Relaxed structures from a DFT study of gaseous AlOI; name: iodooxoaluminium

They can include metastable forms and fragments. An ion may have rearranged or come apart. Learned potentials proposed many of the starting structures.

The neutral form of AlOI (1 Al, 1 I and 1 O atoms, singlet), relaxed in ωB97X-D3(BJ):
3
pbc="F F F"
Al -0.221 0.073 0.135
O -1.528 0.495 0.94
I 1.748 -0.568 -1.076

The cation of AlOI (1 Al, 1 I and 1 O atoms, charge +1, doublet), relaxed in ωB97X-D3(BJ):
3
pbc="F F F"
Al -0.168 0.056 0.105
O -1.562 0.518 0.978
I 1.731 -0.575 -1.083

The anion of AlOI (1 Al, 1 I and 1 O atoms, charge -1, doublet), relaxed in ωB97X-D3(BJ):
3
pbc="F F F"
Al -0.038 -0.074 0.706
O -1.54 0.555 0.625
I 1.578 -0.481 -1.331
